Relaxed structures from a DFT study of Cl on C's site next to interstitial H in SiC (P63mc); 4H polytype, on the hexagonal site of C

They can include metastable forms, forms that only their symmetry keeps from distorting, and reference structures, such as a clean host or a free molecule. Many lattices were held, and may come from another functional. Learned potentials proposed many of the starting structures, and made any amorphous part.

A supercell with the defect (79 C, 1 Cl, 1 H and 80 Si atoms, charge -1, net moment 1 μB), relaxed in HSE06:
161
Lattice="-6.1558 10.6622 0 7.6948 -2.6655 -10.0772 -12.3116 -5.3311 0" pbc="T T T"
Si -6.153 -5.328 -10.074
Si -3.076 -5.332 -10.073
Si -6.154 0 -10.074
Si -10.77 2.663 -10.07
Si -0.003 5.33 -10.071
H 1.538 -0.892 -9.56
C -6.141 -5.329 -8.186
C -3.071 -5.33 -8.185
C -7.687 -2.66 -8.189
C -4.61 -2.663 -8.194
C -1.539 -2.662 -8.197
C 1.539 -2.734 -8.192
C 4.62 -2.664 -8.199
C -9.236 -0.003 -8.189
C -6.157 0.001 -8.187
C -3.087 0.001 -8.192
C -0.062 0.033 -8.194
C 3.139 0.033 -8.184
C -10.771 2.668 -8.183
C -7.694 2.664 -8.189
C -4.617 2.659 -8.2
C -1.546 2.672 -8.187
C 1.535 2.663 -8.19
C -6.157 5.326 -8.191
C -3.077 5.326 -8.192
C -0.004 5.332 -8.181
Si 1.537 -0.89 -8.068
Si -3.075 -3.553 -7.559
Si -0.008 -3.565 -7.556
Si -6.148 -3.549 -7.562
Si -7.695 -0.886 -7.557
Si -4.623 -0.888 -7.563
Si -1.557 -0.888 -7.567
Si 4.635 -0.89 -7.561
Si -9.233 1.774 -7.558
Si -6.156 1.777 -7.559
Si -3.083 1.778 -7.561
Si -0.013 1.79 -7.563
Si 3.085 1.792 -7.561
Si -4.616 4.431 -7.563
Si 1.534 4.442 -7.559
Si -3.068 7.098 -7.557
Si -0.001 7.109 -7.554
Si -4.607 -6.217 -7.55
Si -7.689 4.439 -7.546
Si -1.547 4.445 -7.545
C -7.645 -6.241 -5.676
C -3.076 -3.552 -5.664
C -9.237 -3.493 -5.675
C -6.137 -3.543 -5.673
C -10.784 -0.887 -5.664
C -7.693 -0.88 -5.663
C -4.629 -0.889 -5.666
C -1.573 -0.888 -5.661
Cl 1.523 -0.873 -5.667
C -12.309 1.779 -5.661
C -9.235 1.771 -5.666
C -6.16 1.773 -5.665
C -3.083 1.772 -5.663
C -0.017 1.806 -5.66
C -10.755 4.445 -5.657
C -7.684 4.433 -5.658
C -4.616 4.399 -5.687
C -1.555 4.446 -5.653
C -6.216 7.096 -5.687
C -3.02 7.098 -5.691
Si -6.133 -5.31 -5.022
Si -7.669 -2.657 -5.022
Si -4.609 -2.664 -5.042
Si -1.542 -2.674 -5.031
Si -10.776 -2.65 -5.03
Si -9.238 -0.002 -5.047
Si -6.164 0.005 -5.042
Si -3.113 0.006 -5.037
Si -13.846 2.66 -5.034
Si -10.768 2.668 -5.043
Si -7.697 2.665 -5.043
Si -4.624 2.659 -5.044
Si -1.566 2.699 -5.034
Si -9.212 5.328 -5.041
Si -6.11 5.328 -5.006
Si -3.135 5.339 -4.999
Si -0.014 5.332 -5.04
Si -0.236 0.137 -4.947
Si -8.764 -5.056 -4.838
Si -4.618 7.322 -4.785
C -4.614 -2.667 -3.152
C -9.243 -0.006 -3.163
C -6.154 0.001 -3.155
C -3.081 -0.004 -3.155
C -10.774 2.664 -3.154
C -7.701 2.653 -3.155
C -4.616 2.666 -3.151
C -9.233 5.334 -3.153
C -9.236 -5.326 -3.086
C -10.774 -2.666 -3.146
C -7.69 -2.64 -3.135
C -12.308 0 -3.15
C -0.018 0.009 -3.128
C -13.853 2.665 -3.145
C -1.541 2.66 -3.146
C -12.289 5.324 -3.133
C -6.197 5.303 -3.125
C -3.041 5.3 -3.116
C -7.693 7.995 -3.145
C -4.624 8.026 -3.076
Si -4.619 6.187 -2.579
Si -10.774 -4.436 -2.507
Si -7.667 -4.424 -2.524
Si -12.316 -1.772 -2.518
Si -9.229 -1.771 -2.516
Si -6.149 -1.77 -2.518
Si -3.077 -1.779 -2.519
Si -13.845 0.879 -2.51
Si -10.772 0.889 -2.529
Si -7.706 0.878 -2.538
Si -4.613 0.888 -2.53
Si -1.562 0.901 -2.499
Si -15.392 3.555 -2.504
Si -12.305 3.551 -2.518
Si -9.235 3.558 -2.529
Si -6.168 3.553 -2.523
Si -3.068 3.55 -2.507
Si -10.761 6.217 -2.516
Si -7.695 6.207 -2.512
Si -6.159 8.883 -2.504
C -7.724 0.868 -0.658
C -4.586 0.871 -0.653
C -10.772 -4.443 -0.617
C -12.307 -1.776 -0.622
C -9.235 -1.783 -0.621
C -6.148 -1.787 -0.632
C -13.846 0.892 -0.616
C -10.775 0.89 -0.633
C -1.531 0.891 -0.617
C -15.383 3.555 -0.613
C -12.311 3.552 -0.624
C -9.242 3.562 -0.638
C -6.155 3.58 -0.647
C -3.066 3.552 -0.622
C -13.839 6.223 -0.619
C -10.766 6.222 -0.622
C -7.696 6.227 -0.616
C -4.611 6.211 -0.631
C -9.228 8.883 -0.625
C -6.159 8.887 -0.612
Si -7.689 -2.668 0
Si -12.311 0.003 -0.004
Si -9.242 -0.004 -0.014
Si -6.155 -0.005 -0.025
Si -3.071 -0.005 -0.009
Si -10.773 2.666 -0.01
Si -7.698 2.665 -0.032
Si -4.613 2.664 -0.02
Si -15.38 5.332 -0.001
Si -12.308 5.329 -0.006
Si -9.233 5.332 -0.003
Si -6.149 5.338 -0.015
Si -3.082 5.331 -0.007
Si -10.771 7.995 -0.001
Si -4.614 7.983 -0.01
